Relaxed structures from a DFT study of Si on Sb's site at the intrinsic stacking fault on (111) in AlSb (F-43m)

They can include metastable forms, forms that only their symmetry keeps from distorting, and reference structures, such as a clean host or a free molecule. Many lattices were held, and may come from another functional. Learned potentials proposed many of the starting structures, and made any amorphous part.

A periodic cell with the fault and a point defect at one site (96 Al, 95 Sb and 1 Si atoms, charge -1), relaxed in r2SCAN:
192
Lattice="13.1117 -7.5701 0 0 15.1401 0 0 0 28.5801" pbc="T T T"
Sb 6.559 -3.787 2.666
Sb 10.926 -3.785 2.665
Sb 0 -0.001 2.664
Sb 4.37 -0.001 2.665
Sb 8.74 0 2.663
Sb 2.184 3.784 2.666
Sb 6.552 3.783 2.667
Sb 10.926 3.785 2.665
Sb -0.001 7.574 2.667
Sb 4.37 7.569 2.662
Sb 8.741 7.569 2.665
Sb 2.185 11.355 2.665
Al 8.744 -5.049 3.569
Al 2.184 -1.262 3.565
Al 6.556 -1.263 3.561
Al 10.926 -1.261 3.561
Al -0.001 2.522 3.565
Al 4.367 2.521 3.569
Al 8.74 2.523 3.562
Al 2.184 6.309 3.562
Al 6.555 6.308 3.561
Al 10.927 6.309 3.565
Al 0 10.097 3.569
Al 4.371 10.093 3.561
Sb 8.75 -5.052 6.244
Sb 2.183 -1.261 6.238
Sb 6.556 -1.263 6.235
Sb 10.927 -1.261 6.236
Sb 0 2.52 6.238
Sb 4.362 2.518 6.245
Sb 8.739 2.523 6.236
Sb 2.184 6.309 6.236
Sb 6.555 6.306 6.235
Sb 10.929 6.309 6.238
Sb 0 10.103 6.245
Sb 4.372 10.093 6.235
Al 4.369 -2.523 7.133
Al 8.743 -2.525 7.133
Al 6.554 1.261 7.133
Al 10.927 1.264 7.133
Al 0 5.044 7.133
Al 4.369 5.045 7.133
Al 8.744 5.048 7.133
Al 2.185 8.833 7.133
Al 6.559 8.831 7.133
Al 10.936 -6.314 7.157
Al 2.176 1.256 7.158
Al 0 12.627 7.157
Sb 10.964 -6.33 9.826
Sb 4.368 -2.522 9.803
Sb 8.748 -2.526 9.804
Sb 2.151 1.241 9.826
Sb 6.551 1.258 9.804
Sb 10.926 1.268 9.804
Sb 0 5.042 9.803
Sb 4.365 5.044 9.804
Sb 8.746 5.049 9.803
Sb 2.186 8.837 9.804
Sb 6.562 8.827 9.804
Sb 0.001 12.657 9.826
Al 6.556 -3.785 10.694
Al 10.93 -3.802 10.707
Al 4.356 0.005 10.707
Al 8.741 0 10.699
Al 2.183 3.769 10.707
Al 6.558 3.786 10.694
Al 10.94 3.795 10.707
Al 0 7.569 10.694
Al 4.372 7.57 10.699
Al 8.758 7.576 10.707
Al 2.174 11.365 10.707
Al 0.001 -0.001 10.918
Sb 6.56 -3.787 13.38
Sb 10.939 -3.832 13.389
Si 0.002 -0.001 13.384
Sb 4.326 0.013 13.39
Sb 8.741 0 13.385
Sb 2.175 3.738 13.39
Sb 6.553 3.783 13.38
Sb 10.961 3.817 13.39
Sb 0 7.573 13.38
Sb 4.371 7.57 13.385
Sb 8.788 7.583 13.389
Sb 2.152 11.387 13.389
Al 11.108 -6.413 14.205
Al 2.006 1.158 14.205
Al 0.001 12.823 14.205
Al 4.364 -2.52 14.253
Al 8.763 -2.54 14.264
Al 6.532 1.252 14.265
Al 10.93 1.287 14.265
Al 0.001 5.038 14.253
Al 4.351 5.031 14.265
Al 8.749 5.05 14.253
Al 6.581 8.821 14.264
Al 2.182 8.856 14.265
Sb 10.944 -6.318 16.919
Sb 4.372 -2.523 16.949
Sb 2.171 1.253 16.92
Sb 0.002 5.046 16.949
Sb 8.742 5.047 16.949
Sb 0.001 12.635 16.919
Sb 8.748 -2.527 16.956
Sb 6.552 1.259 16.957
Sb 10.928 1.267 16.957
Sb 4.367 5.044 16.957
Sb 2.186 8.838 16.957
Sb 6.563 8.829 16.956
Al 6.557 -3.784 17.843
Al 10.934 -3.805 17.833
Al 4.352 0.005 17.833
Al 8.743 0 17.843
Al 2.181 3.765 17.833
Al 6.558 3.786 17.843
Al 10.942 3.8 17.833
Al 0.002 7.569 17.843
Al 4.372 7.571 17.843
Al 8.763 7.575 17.833
Al 2.173 11.37 17.833
Al 0.002 0 17.857
Sb 6.557 -3.785 20.524
Sb 10.929 -3.789 20.517
Sb 0.001 0 20.536
Sb 4.367 0 20.518
Sb 8.742 0 20.524
Sb 2.184 3.781 20.518
Sb 6.557 3.785 20.524
Sb 10.929 3.788 20.518
Sb 0.001 7.57 20.524
Sb 4.371 7.57 20.524
Sb 8.746 7.57 20.517
Sb 2.184 11.359 20.518
Al 8.744 -5.048 21.413
Al 2.186 -1.261 21.421
Al 6.553 -1.26 21.413
Al 10.928 -1.266 21.413
Al 0.001 2.523 21.42
Al 4.369 2.522 21.414
Al 8.745 2.525 21.413
Al 2.186 6.304 21.413
Al 6.56 6.31 21.413
Al 10.928 6.308 21.42
Al 0.001 10.096 21.413
Al 4.368 10.096 21.413
Sb 8.741 -5.047 24.095
Sb 2.187 -1.263 24.101
Sb 6.555 -1.261 24.095
Sb 10.927 -1.263 24.095
Sb 0 2.525 24.101
Sb 4.37 2.523 24.095
Sb 8.742 2.524 24.095
Sb 2.185 6.307 24.095
Sb 6.557 6.308 24.095
Sb 10.925 6.307 24.101
Sb 0 10.094 24.095
Sb 4.37 10.094 24.095
Al 10.926 -6.308 24.993
Al 4.372 -2.524 24.995
Al 8.741 -2.523 24.99
Al 2.186 1.262 24.993
Al 6.556 1.262 24.99
Al 10.927 1.261 24.99
Al 0 5.048 24.995
Al 4.371 5.047 24.99
Al 8.74 5.046 24.995
Al 2.185 8.831 24.99
Al 6.556 8.832 24.99
Al 0 12.616 24.993
Sb 10.925 -6.309 27.672
Sb 4.371 -2.524 27.674
Sb 8.741 -2.524 27.669
Sb 2.185 1.261 27.672
Sb 6.555 1.261 27.67
Sb 10.926 1.262 27.67
Sb -0.001 5.048 27.674
Sb 4.37 5.046 27.67
Sb 8.739 5.045 27.674
Sb 2.185 8.832 27.67
Sb 6.556 8.831 27.669
Sb -0.001 12.616 27.672
Al 6.557 -3.786 28.569
Al 10.926 -3.785 28.569
Al -0.001 0 28.568
Al 4.37 0 28.569
Al 8.741 0 28.566
Al 2.185 3.785 28.569
Al 6.554 3.784 28.57
Al 10.926 3.785 28.569
Al 0 7.572 28.57
Al 4.37 7.57 28.566
Al 8.74 7.57 28.569
Al 2.185 11.355 28.569

A periodic cell with the fault and a point defect at one site (96 Al, 95 Sb and 1 Si atoms, charge -1), relaxed in r2SCAN:
192
Lattice="13.1117 -7.5701 0 0 15.1401 0 0 0 28.5801" pbc="T T T"
Sb 6.556 -3.785 2.659
Sb 10.926 -3.785 2.657
Sb -0.001 -0.001 2.659
Sb 4.37 -0.001 2.659
Sb 8.741 -0.001 2.659
Sb 2.185 3.785 2.659
Sb 6.556 3.785 2.656
Sb 10.925 3.784 2.659
Sb 0 7.57 2.66
Sb 4.37 7.57 2.659
Sb 8.74 7.569 2.659
Sb 2.185 11.354 2.657
Al 8.742 -5.047 3.556
Al 2.185 -1.263 3.555
Al 6.556 -1.262 3.556
Al 10.927 -1.262 3.556
Al -0.001 2.523 3.555
Al 4.371 2.523 3.555
Al 8.74 2.523 3.556
Al 2.185 6.308 3.556
Al 6.555 6.308 3.556
Al 10.926 6.308 3.556
Al 0 10.094 3.556
Al 4.37 10.094 3.557
Sb 8.743 -5.048 6.234
Sb 2.185 -1.262 6.232
Sb 6.556 -1.262 6.233
Sb 10.928 -1.263 6.234
Sb 0 2.523 6.231
Sb 4.37 2.523 6.231
Sb 8.739 2.522 6.234
Sb 2.185 6.308 6.233
Sb 6.554 6.307 6.234
Sb 10.926 6.308 6.233
Sb 0 10.095 6.234
Sb 4.37 10.096 6.234
Al 10.929 -6.31 7.134
Al 4.37 -2.521 7.134
Al 8.741 -2.523 7.13
Al 2.185 1.262 7.129
Al 6.553 1.261 7.134
Al 10.926 1.262 7.13
Al 0.002 5.045 7.134
Al 4.369 5.045 7.134
Al 8.741 5.046 7.13
Al 2.185 8.832 7.13
Al 6.556 8.832 7.13
Al 0 12.619 7.134
Sb 10.933 -6.311 9.808
Sb 4.369 -2.516 9.808
Sb 8.742 -2.523 9.803
Sb 2.186 1.262 9.8
Sb 6.55 1.26 9.808
Sb 10.927 1.262 9.803
Sb 0.006 5.042 9.808
Sb 4.366 5.042 9.808
Sb 8.741 5.047 9.803
Sb 2.185 8.832 9.803
Sb 6.556 8.832 9.803
Sb 0.001 12.624 9.808
Al 6.554 -3.783 10.706
Al 10.927 -3.785 10.707
Al 0.01 0.006 10.728
Al 4.362 0.006 10.729
Al 8.739 0.001 10.706
Al 2.186 3.775 10.73
Al 6.555 3.785 10.708
Al 10.929 3.787 10.706
Al 0.001 7.567 10.706
Al 4.371 7.567 10.706
Al 8.744 7.571 10.706
Al 2.186 11.356 10.707
Sb 6.551 -3.781 13.389
Sb 10.931 -3.787 13.389
Sb 0.035 0.02 13.409
Sb 4.336 0.021 13.41
Sb 8.737 0.003 13.389
Sb 2.186 3.744 13.41
Sb 6.553 3.783 13.389
Sb 10.931 3.788 13.389
Sb 0.001 7.564 13.389
Sb 4.371 7.564 13.389
Sb 8.745 7.573 13.389
Sb 2.186 11.36 13.389
Al 10.94 -6.314 14.294
Al 4.368 -2.507 14.294
Al 8.743 -2.524 14.285
Al 6.542 1.256 14.294
Al 10.927 1.262 14.286
Al 0.013 5.037 14.295
Al 4.358 5.037 14.295
Al 8.74 5.046 14.285
Al 2.185 8.834 14.285
Al 6.555 8.832 14.286
Al 0.002 12.632 14.294
Al 2.185 1.261 14.502
Sb 10.972 -6.321 16.977
Sb 4.359 -2.476 16.977
Sb 8.74 -2.522 16.97
Sb 6.512 1.25 16.977
Si 2.186 1.261 16.968
Sb 10.928 1.262 16.971
Sb 0.035 5.013 16.977
Sb 4.338 5.014 16.977
Sb 8.745 5.049 16.97
Sb 2.186 8.829 16.97
Sb 6.556 8.833 16.971
Sb 0.012 12.663 16.977
Al 6.535 -3.769 17.846
Al 10.935 -3.79 17.837
Al 8.719 0.011 17.846
Al 0.179 0.104 17.784
Al 4.192 0.105 17.783
Al 2.187 3.578 17.784
Al 6.549 3.781 17.838
Al 10.948 3.8 17.846
Al 0.004 7.544 17.846
Al 4.369 7.545 17.846
Al 8.765 7.581 17.846
Al 2.186 11.365 17.837
Sb 6.554 -3.781 20.526
Sb 10.934 -3.789 20.522
Sb 0.012 0.007 20.484
Sb 4.359 0.007 20.483
Sb 8.738 0.001 20.526
Sb 2.186 3.771 20.484
Sb 6.549 3.781 20.523
Sb 10.93 3.788 20.525
Sb 0.002 7.567 20.526
Sb 4.369 7.567 20.526
Sb 8.745 7.571 20.525
Sb 2.186 11.364 20.522
Al 8.744 -5.042 21.409
Al 10.925 -1.266 21.409
Al 2.186 -1.243 21.407
Al 6.536 -1.249 21.395
Al 0.016 2.514 21.407
Al 4.356 2.514 21.407
Al 8.739 2.527 21.409
Al 2.186 6.284 21.395
Al 6.558 6.305 21.409
Al 10.947 6.321 21.395
Al 0.005 10.094 21.409
Al 4.367 10.094 21.409
Sb 8.742 -5.046 24.092
Sb 2.186 -1.261 24.091
Sb 6.551 -1.259 24.082
Sb 10.926 -1.262 24.092
Sb 0.001 2.523 24.091
Sb 4.37 2.523 24.091
Sb 8.741 2.524 24.092
Sb 2.185 6.302 24.082
Sb 6.557 6.308 24.092
Sb 10.932 6.311 24.082
Sb 0.001 10.093 24.092
Sb 4.37 10.093 24.092
Al 10.929 -6.308 24.983
Al 4.37 -2.522 24.983
Al 8.736 -2.52 24.979
Al 2.185 1.261 24.986
Al 6.554 1.262 24.983
Al 10.927 1.262 24.983
Al 0.001 5.045 24.983
Al 4.37 5.045 24.983
Al 8.747 5.05 24.979
Al 2.186 8.825 24.979
Al 6.556 8.832 24.983
Al 0.002 12.618 24.983
Sb 10.926 -6.309 27.664
Sb 4.371 -2.524 27.665
Sb 8.739 -2.522 27.662
Sb 2.185 1.261 27.667
Sb 6.556 1.261 27.664
Sb 10.926 1.261 27.665
Sb 0 5.047 27.665
Sb 4.37 5.047 27.664
Sb 8.743 5.047 27.662
Sb 2.185 8.829 27.662
Sb 6.556 8.832 27.665
Sb 0 12.616 27.664
Al 6.556 -3.785 28.56
Al 10.925 -3.784 28.557
Al 0 0 28.56
Al 4.371 0 28.56
Al 8.741 0 28.56
Al 2.185 3.785 28.56
Al 6.557 3.786 28.557
Al 10.926 3.785 28.56
Al 0 7.57 28.56
Al 4.371 7.57 28.56
Al 8.741 7.57 28.56
Al 2.185 11.353 28.557

A periodic cell with the fault and a point defect at one site (96 Al, 95 Sb and 1 Si atoms, charge -1), relaxed in r2SCAN:
192
Lattice="13.1117 -7.5701 0 0 15.1401 0 0 0 28.5801" pbc="T T T"
Al 10.929 -3.787 0.001
Al 4.369 0 -0.003
Al 2.185 3.784 -0.003
Al 6.553 3.783 0.002
Al 2.185 11.359 0.001
Sb 6.556 -3.784 2.668
Sb 10.934 -3.79 2.676
Sb 0.003 0.002 2.671
Sb 4.367 0.002 2.671
Sb 8.74 -0.001 2.668
Sb 2.185 3.782 2.671
Sb 6.547 3.78 2.677
Sb 10.926 3.786 2.668
Sb 0 7.57 2.668
Sb 4.369 7.57 2.668
Sb 8.741 7.569 2.668
Sb 2.185 11.364 2.676
Al 8.742 -5.046 3.565
Al 2.185 -1.252 3.59
Al 6.553 -1.26 3.567
Al 10.926 -1.263 3.565
Al 0.008 2.519 3.59
Al 4.362 2.519 3.59
Al 8.74 2.524 3.565
Al 2.185 6.305 3.567
Al 6.556 6.307 3.565
Al 10.929 6.31 3.567
Al 0.001 10.094 3.565
Al 4.369 10.094 3.565
Sb 8.744 -5.048 6.237
Sb 6.546 -1.256 6.239
Sb 10.928 -1.263 6.237
Sb 8.738 2.523 6.237
Sb 2.185 6.297 6.239
Sb 6.554 6.306 6.237
Sb 10.937 6.315 6.239
Sb 0.001 10.097 6.237
Sb 4.37 10.096 6.237
Sb 2.186 -1.219 6.261
Sb 0.037 2.503 6.261
Sb 4.334 2.502 6.261
Al 10.94 -6.296 7.134
Al 8.734 -2.519 7.121
Al 13.108 -2.541 7.134
Al 6.543 1.274 7.134
Al 10.927 1.262 7.125
Al 4.375 5.029 7.134
Al 8.749 5.052 7.121
Al 2.185 8.823 7.121
Al 6.556 8.832 7.125
Al 0.018 12.623 7.134
Al 4.354 12.622 7.134
Al 2.185 1.262 7.346
Sb 10.972 -6.322 9.805
Sb 4.361 -2.478 9.805
Sb 8.739 -2.522 9.795
Sb 6.511 1.248 9.805
Si 2.186 1.262 9.799
Sb 10.926 1.263 9.799
Sb 0.034 5.015 9.805
Sb 4.337 5.014 9.805
Sb 8.744 5.049 9.795
Sb 2.185 8.829 9.795
Sb 6.556 8.831 9.799
Sb 0.012 12.663 9.804
Al 0.179 0.103 10.615
Al 4.193 0.103 10.615
Al 2.185 3.58 10.615
Al 6.537 -3.77 10.677
Al 10.935 -3.789 10.666
Al 8.719 0.009 10.677
Al 6.549 3.781 10.667
Al 10.947 3.802 10.677
Al 0.004 7.546 10.677
Al 4.367 7.545 10.677
Al 8.765 7.58 10.677
Al 2.186 11.365 10.666
Sb 0.017 0.01 13.331
Sb 4.355 0.009 13.331
Sb 2.185 3.767 13.331
Sb 6.551 -3.782 13.369
Sb 10.927 -3.785 13.363
Sb 8.736 0.003 13.369
Sb 6.557 3.785 13.363
Sb 10.932 3.789 13.369
Sb 0 7.565 13.369
Sb 4.37 7.564 13.369
Sb 8.747 7.573 13.369
Sb 2.186 11.355 13.363
Al 10.947 -6.314 14.251
Al 4.366 -2.504 14.251
Al 8.742 -2.524 14.261
Al 2.186 1.262 14.276
Al 6.536 1.256 14.252
Al 10.926 1.262 14.262
Al 0.015 5.032 14.251
Al 4.356 5.032 14.252
Al 8.741 5.046 14.262
Al 2.185 8.832 14.261
Al 6.556 8.831 14.262
Al 0.006 12.637 14.251
Sb 10.931 -6.309 16.948
Sb 4.37 -2.519 16.948
Sb 6.553 1.261 16.948
Sb 0.004 5.044 16.948
Sb 4.368 5.044 16.948
Sb 0.002 12.621 16.948
Sb 8.743 -2.524 16.954
Sb 2.186 1.262 16.967
Sb 10.927 1.262 16.955
Sb 8.741 5.047 16.955
Sb 2.186 8.833 16.954
Sb 6.557 8.832 16.955
Al 6.554 -3.782 17.847
Al 10.93 -3.786 17.845
Al 8.739 0.002 17.846
Al 6.554 3.784 17.846
Al 10.93 3.788 17.847
Al 0.001 7.567 17.847
Al 4.371 7.567 17.847
Al 8.746 7.572 17.847
Al 2.186 11.359 17.845
Al 0.002 0.001 17.854
Al 4.371 0.001 17.854
Al 2.186 3.785 17.854
Sb 6.556 -3.784 20.528
Sb 10.928 -3.786 20.526
Sb 4.372 -0.001 20.533
Sb 8.741 0 20.528
Sb 2.186 3.787 20.533
Sb 6.555 3.785 20.527
Sb 10.927 3.786 20.528
Sb 0.001 7.57 20.528
Sb 4.37 7.57 20.528
Sb 8.742 7.57 20.528
Sb 13.11 7.569 20.534
Sb 2.185 11.356 20.527
Al 8.742 -5.046 21.422
Al 2.186 -1.262 21.425
Al 6.557 -1.262 21.427
Al 10.927 -1.262 21.422
Al 0 2.524 21.425
Al 4.371 2.524 21.426
Al 8.741 2.524 21.422
Al 2.186 6.31 21.427
Al 6.556 6.308 21.422
Al 10.926 6.308 21.427
Al 0.001 10.094 21.422
Al 4.37 10.094 21.422
Sb 8.741 -5.047 24.102
Sb 2.185 -1.262 24.104
Sb 6.557 -1.263 24.106
Sb 10.927 -1.262 24.102
Sb 0 2.523 24.104
Sb 4.371 2.523 24.104
Sb 8.74 2.523 24.102
Sb 2.185 6.31 24.106
Sb 6.555 6.308 24.102
Sb 10.925 6.307 24.106
Sb 0 10.094 24.102
Sb 4.37 10.094 24.102
Al 10.926 -6.308 25.001
Al 4.371 -2.523 25.001
Al 8.743 -2.524 25.002
Al 2.185 1.262 25.001
Al 6.556 1.262 25.001
Al 10.926 1.262 24.998
Al 0 5.047 25.001
Al 4.371 5.047 25.001
Al 8.739 5.046 25.002
Al 2.185 8.834 25.002
Al 6.556 8.832 24.998
Al 0 12.617 25.001
Sb 10.927 -6.309 27.678
Sb 4.37 -2.523 27.678
Sb 8.744 -2.525 27.679
Sb 2.185 1.262 27.677
Sb 6.555 1.261 27.678
Sb 10.926 1.262 27.675
Sb 0 5.046 27.678
Sb 4.37 5.046 27.678
Sb 8.738 5.045 27.679
Sb 2.185 8.835 27.679
Sb 6.555 8.832 27.675
Sb 0 12.617 27.678
Al 6.556 -3.785 28.574
Al 0 0 28.577
Al 8.741 0 28.574
Al 10.926 3.785 28.574
Al 0 7.57 28.574
Al 4.37 7.57 28.574
Al 8.741 7.57 28.574

A periodic cell with the fault and a point defect at one site (96 Al, 95 Sb and 1 Si atoms, charge -1), relaxed in r2SCAN:
192
Lattice="13.1117 -7.5701 0 0 15.1401 0 0 0 28.5801" pbc="T T T"
Al 10.922 -3.802 -0.002
Al 4.358 0.013 -0.002
Al 2.19 3.768 -0.002
Al 10.944 3.791 -0.002
Al 8.754 7.584 -0.002
Al 2.168 11.361 -0.002
Al 0 0.001 0.207
Sb 6.553 -3.783 2.662
Sb 10.96 -3.817 2.67
Si 0 0 2.661
Sb 4.326 -0.012 2.67
Sb 8.741 0.001 2.664
Sb 2.152 3.753 2.67
Sb 6.559 3.787 2.662
Sb 10.938 3.831 2.67
Sb 0 7.568 2.662
Sb 4.371 7.571 2.664
Sb 8.786 7.558 2.67
Sb 2.174 11.401 2.67
Al 8.749 -5.05 3.528
Al 6.533 -1.25 3.536
Al 10.929 -1.286 3.536
Al 2.007 -1.158 3.472
Al 0 2.318 3.472
Al 4.363 2.519 3.528
Al 8.762 2.539 3.536
Al 2.183 6.284 3.536
Al 6.579 6.319 3.536
Al 11.105 6.412 3.472
Al 0 10.104 3.528
Al 4.35 10.109 3.536
Sb 8.748 -5.05 6.214
Sb 2.174 -1.255 6.174
Sb 6.552 -1.261 6.217
Sb 10.928 -1.265 6.217
Sb 0 2.51 6.174
Sb 4.364 2.52 6.214
Sb 8.744 2.527 6.217
Sb 2.184 6.305 6.217
Sb 6.56 6.309 6.217
Sb 10.938 6.316 6.175
Sb 0 10.102 6.214
Sb 4.368 10.097 6.217
Al 10.942 -6.317 7.098
Al 4.35 -2.511 7.088
Al 8.739 -2.527 7.101
Al 2.17 1.254 7.098
Al 6.554 1.266 7.101
Al 10.931 1.263 7.101
Al 0 5.023 7.088
Al 4.373 5.043 7.101
Al 8.763 5.06 7.088
Al 2.181 8.832 7.101
Al 6.558 8.836 7.101
Al 0 12.635 7.098
Sb 10.928 -6.309 9.782
Sb 4.365 -2.52 9.774
Sb 8.741 -2.524 9.783
Sb 2.185 1.262 9.781
Sb 6.556 1.263 9.783
Sb 10.928 1.262 9.783
Sb 0 5.041 9.774
Sb 4.371 5.046 9.783
Sb 8.747 5.05 9.774
Sb 2.184 8.832 9.783
Sb 6.556 8.833 9.783
Sb 0 12.618 9.781
Al 6.551 -3.782 10.677
Al 10.927 -3.787 10.68
Al 0 0.001 10.683
Al 4.369 0.001 10.68
Al 8.741 0.001 10.68
Al 2.185 3.783 10.68
Al 6.561 3.789 10.677
Al 10.928 3.787 10.68
Al 0 7.565 10.676
Al 4.371 7.571 10.68
Al 8.744 7.571 10.68
Al 2.184 11.357 10.68
Sb 6.554 -3.784 13.37
Sb 10.926 -3.785 13.373
Sb 0 0 13.375
Sb 4.371 0 13.373
Sb 8.741 0 13.372
Sb 2.185 3.786 13.373
Sb 6.558 3.787 13.37
Sb 10.926 3.785 13.373
Sb 0 7.568 13.37
Sb 4.37 7.571 13.372
Sb 8.741 7.57 13.373
Sb 2.185 11.356 13.373
Al 10.926 -6.308 14.277
Al 4.37 -2.523 14.278
Al 8.74 -2.524 14.275
Al 2.185 1.262 14.277
Al 6.556 1.263 14.275
Al 10.927 1.261 14.275
Al 0 5.046 14.277
Al 4.371 5.047 14.275
Al 8.741 5.047 14.278
Al 2.184 8.832 14.275
Al 6.556 8.833 14.275
Al 0 12.617 14.277
Sb 10.927 -6.307 16.966
Sb 4.372 -2.523 16.967
Sb 8.741 -2.523 16.965
Sb 2.186 1.263 16.966
Sb 6.556 1.263 16.965
Sb 10.927 1.263 16.965
Sb 0 5.048 16.967
Sb 4.371 5.047 16.965
Sb 8.741 5.047 16.967
Sb 2.185 8.833 16.965
Sb 6.556 8.833 16.965
Sb 0 12.618 16.966
Al 6.557 -3.785 17.867
Al 10.927 -3.784 17.866
Al 0 0.001 17.866
Al 4.371 0.001 17.866
Al 8.742 0.001 17.864
Al 2.186 3.786 17.866
Al 6.555 3.785 17.866
Al 10.927 3.786 17.866
Al 0 7.572 17.866
Al 4.371 7.571 17.864
Al 8.742 7.571 17.866
Al 2.186 11.356 17.866
Sb 6.559 -3.786 20.543
Sb 10.927 -3.784 20.541
Sb 0 0.001 20.541
Sb 4.37 0.001 20.542
Sb 8.741 0.001 20.54
Sb 2.185 3.786 20.541
Sb 6.553 3.784 20.542
Sb 10.926 3.787 20.542
Sb 0 7.574 20.542
Sb 4.37 7.571 20.54
Sb 8.741 7.571 20.542
Sb 2.185 11.357 20.542
Al 8.744 -5.047 21.444
Al 2.184 -1.26 21.441
Al 6.556 -1.261 21.438
Al 10.927 -1.26 21.438
Al 0 2.524 21.441
Al 4.368 2.523 21.444
Al 8.741 2.525 21.438
Al 2.185 6.31 21.438
Al 6.556 6.309 21.438
Al 10.927 6.31 21.441
Al 0 10.098 21.444
Al 4.371 10.095 21.438
Sb 8.748 -5.05 24.12
Sb 2.182 -1.259 24.115
Sb 6.555 -1.261 24.112
Sb 10.927 -1.261 24.112
Sb 0 2.521 24.115
Sb 4.363 2.52 24.12
Sb 8.741 2.525 24.112
Sb 2.184 6.309 24.112
Sb 6.556 6.309 24.112
Sb 10.929 6.311 24.115
Sb 0 10.104 24.12
Sb 4.371 10.096 24.112
Al 10.934 -6.312 25.033
Al 4.368 -2.52 25.012
Al 8.741 -2.523 25.009
Al 2.177 1.258 25.033
Al 6.555 1.263 25.009
Al 10.928 1.264 25.009
Al 0 5.044 25.012
Al 4.37 5.046 25.009
Al 8.744 5.049 25.012
Al 2.184 8.833 25.009
Al 6.557 8.833 25.009
Al 0 12.627 25.033
Sb 10.962 -6.328 27.704
Sb 4.361 -2.517 27.684
Sb 8.742 -2.524 27.681
Sb 2.15 1.242 27.704
Sb 6.553 1.262 27.681
Sb 10.928 1.265 27.681
Sb 0 5.036 27.683
Sb 4.369 5.045 27.681
Sb 8.751 5.053 27.684
Sb 2.184 8.835 27.681
Sb 6.558 8.833 27.681
Sb 0 12.659 27.704
Al 6.549 -3.78 28.567
Al 8.742 0.001 28.569
Al 6.563 3.79 28.567
Al 0 7.562 28.566
Al 4.37 7.571 28.569
